Relaxed surfaces of YbBO3 (C2/c)

Miller indices refer to the conventional cell with roughly a = 11.2 Å, b = 6.5 Å, c = 9.5 Å, beta = 112.7°. A slab's termination, or an adsorbate's site, needn't be the most stable one. Unless it was free, the lattice is the bulk crystal's, which may come from another functional.

A (010) slab (24 B, 72 O and 24 Yb atoms, net moment 24 μB), relaxed in r2SCAN:
120
Lattice="9.4909 0 0 4.3186 10.3036 0 0 0 27.6603" pbc="T T F"
O 10.497 4.687 7.897
O 8.058 5.616 7.897
B 7.666 1.314 8.061
O 9.009 1.32 8.077
O 6.725 2.28 8.061
O 11.83 8.023 8.061
O 9.546 8.983 8.077
B 10.889 8.99 8.061
O 7.118 0 8.252
O 2.851 1.157 8.543
B 9.278 5.152 8.501
O 6.213 9.147 8.543
Yb 4.975 0.873 9.034
Yb 1.143 2.549 9.008
Yb 6.654 4.281 9.041
Yb 11.901 6.022 9.041
Yb 7.921 7.754 9.008
Yb 4.089 9.431 9.034
B 2.373 0 9.331
O 8.837 3.985 9.399
O 9.718 6.318 9.399
O 4.532 5.152 9.645
O 4.894 2.854 10.003
O 2.588 3.868 10.035
O 6.476 6.435 10.035
O 4.17 7.45 10.003
O 1.223 0.493 10.146
O 7.842 9.81 10.146
B 3.996 3.912 10.343
B 5.068 6.392 10.343
B 8.765 3.899 10.874
B 9.79 6.405 10.874
O 5.963 0.502 10.998
O 12.592 9.801 10.998
O 7.337 3.849 11.19
O 11.218 6.454 11.19
O 9.671 2.85 11.252
O 8.884 7.454 11.252
O 9.278 5.152 11.52
B 7.118 0 11.701
O 4.063 4.03 11.836
O 5.001 6.274 11.836
Yb 0.387 0.861 12.169
Yb 5.822 2.567 12.215
Yb 3.242 7.737 12.215
Yb 8.677 9.443 12.169
Yb 1.797 4.267 12.263
Yb 7.267 6.037 12.263
O 7.611 1.127 12.563
O 10.944 9.177 12.563
B 4.532 5.152 12.7
O 2.373 0 12.963
O 4.329 1.29 13.249
O 2.024 2.304 13.248
O 7.04 8 13.248
O 4.735 9.014 13.249
O 5.686 4.659 13.403
O 3.378 5.645 13.403
B 2.926 1.242 13.603
B 6.139 9.061 13.603
B 7.671 1.242 14.057
B 10.884 9.061 14.057
O 10.431 4.659 14.257
O 8.124 5.645 14.257
O 9.074 1.29 14.412
O 6.77 2.304 14.413
O 11.785 8 14.413
O 9.481 9.014 14.412
O 7.118 0 14.697
B 9.278 5.152 14.96
O 2.865 1.127 15.097
O 6.199 9.177 15.097
Yb 1.077 2.567 15.446
Yb 6.543 4.267 15.397
Yb 12.013 6.037 15.397
Yb 7.987 7.737 15.446
Yb 5.133 0.861 15.491
Yb 13.422 9.443 15.491
O 8.808 4.03 15.824
O 9.747 6.274 15.824
B 2.373 0 15.96
O 4.532 5.152 16.141
O 4.926 2.85 16.408
O 4.138 7.454 16.408
O 2.591 3.849 16.471
O 6.473 6.454 16.471
O 1.217 0.502 16.663
O 7.847 9.801 16.663
B 4.02 3.899 16.787
B 5.044 6.405 16.787
B 8.741 3.912 17.318
B 9.814 6.392 17.318
O 5.968 0.493 17.514
O 12.587 9.81 17.514
O 7.334 3.868 17.626
O 11.221 6.435 17.626
O 9.64 2.854 17.657
O 8.915 7.45 17.657
O 9.278 5.152 18.016
B 7.118 0 18.33
O 4.092 3.985 18.261
O 4.972 6.318 18.261
Yb 9.72 0.873 18.627
Yb 1.908 4.281 18.62
Yb 7.156 6.022 18.62
Yb 8.835 9.431 18.627
Yb 5.888 2.549 18.652
Yb 12.667 7.754 18.652
O 7.597 1.157 19.117
O 10.958 9.147 19.117
B 4.532 5.152 19.16
O 2.373 0 19.408
B 2.92 1.314 19.599
O 4.264 1.32 19.583
O 1.98 2.28 19.599
O 7.085 8.023 19.599
O 4.8 8.983 19.583
B 6.144 8.99 19.599
O 5.752 4.687 19.763
O 3.312 5.616 19.763

A (31-1) slab (24 B, 72 O and 24 Yb atoms, net moment 24 μB), relaxed in r2SCAN:
120
Lattice="9.5247 0 0 -4.4085 10.2766 0 0 0 27.6547" pbc="T T F"
O 0.456 1.171 7.913
O 2.835 2.234 7.879
O -2.483 8.189 8.022
B -1.141 8.164 8.044
O -0.931 4.559 8.057
B -0.014 5.534 8.053
O 1.332 5.589 8.067
O -0.171 9.101 8.073
O -0.618 6.836 8.272
B 1.649 1.736 8.502
O 6.17 2.266 8.56
O 5.164 4.552 8.553
Yb 4.427 0.95 8.983
Yb 8.368 2.544 9.012
Yb 2.99 4.233 8.991
Yb 6.829 5.888 9.038
Yb -3.95 9.515 9.038
Yb 1.429 7.705 9.086
B 5.664 3.4 9.34
O 2.178 0.589 9.407
O 1.148 2.869 9.381
O 3.483 8.582 9.641
O 8.297 0.592 10.048
O 3.079 6.285 9.98
O 5.394 7.247 10.005
O 1.559 9.89 9.992
O 4.488 2.908 10.156
O 6.806 3.91 10.16
B 4.006 7.317 10.326
B 2.946 9.828 10.348
B 1.109 2.968 10.85
B 2.191 0.478 10.879
O -1.703 6.357 10.989
O 0.618 7.349 11.005
O -0.287 3.03 11.215
O 2.048 4.006 11.219
O -3.173 9.687 11.198
O 3.573 0.406 11.263
O 1.638 1.715 11.511
B -0.559 6.846 11.711
O 3.941 7.445 11.824
O 2.979 9.684 11.839
Yb 3.677 2.583 12.207
Yb 7.689 4.266 12.163
Yb 2.217 5.953 12.221
Yb 6.213 7.702 12.211
Yb 0.715 9.472 12.225
Yb -0.372 0.883 12.261
O -0.07 5.721 12.562
O -1.031 7.98 12.555
B 3.45 8.556 12.698
O 5.693 3.44 12.962
O 3.787 4.787 13.242
O 6.114 5.743 13.242
O 5.319 1.139 13.253
O 7.617 2.115 13.254
O 2.28 8.049 13.388
O 4.603 9.048 13.41
B 6.228 2.192 13.602
B 5.179 4.699 13.595
B -0.033 5.598 14.059
B -1.082 8.105 14.053
O 0.543 1.249 14.245
O 2.866 2.248 14.267
O -0.968 4.554 14.412
O 1.359 5.51 14.413
O -2.471 8.182 14.401
O -0.173 9.158 14.402
O -0.547 6.857 14.692
B 1.696 1.741 14.957
O 6.177 2.317 15.1
O 5.216 4.576 15.093
Yb 4.431 0.825 15.429
Yb -1.067 2.594 15.444
Yb 2.929 4.343 15.434
Yb 1.469 7.714 15.447
Yb -4.006 9.414 15.394
Yb -2.543 6.031 15.492
O 2.167 0.613 15.816
O 1.205 2.852 15.83
B 5.705 3.451 15.944
O 3.508 8.582 16.144
O 3.098 6.29 16.436
O 5.433 7.267 16.44
O 1.573 9.891 16.392
O 8.319 0.609 16.457
O 4.528 2.948 16.649
O 6.849 3.94 16.665
B 4.037 7.329 16.805
B 2.955 9.819 16.776
B 2.2 0.469 17.307
B 1.14 2.979 17.328
O -1.66 6.387 17.495
O 0.658 7.389 17.499
O -0.248 3.05 17.65
O -3.151 9.705 17.607
O 3.587 0.406 17.663
O 2.067 4.012 17.675
O 1.663 1.715 18.014
O 2.968 9.708 18.247
B -0.518 6.896 18.315
O 3.998 7.428 18.274
Yb 9.096 0.781 18.617
Yb 3.717 2.592 18.569
Yb -1.683 4.409 18.616
Yb -3.222 7.753 18.643
Yb 2.156 6.064 18.664
Yb 0.719 9.346 18.672
O -0.018 5.745 19.102
O -1.024 8.031 19.095
B 3.497 8.561 19.152
O 5.764 3.461 19.383
O 5.317 1.196 19.582
B 6.287 2.133 19.611
O 7.629 2.108 19.633
O 3.814 4.707 19.588
B 5.16 4.763 19.601
O 6.077 5.738 19.598
O 4.69 9.126 19.742
O 2.311 8.063 19.776
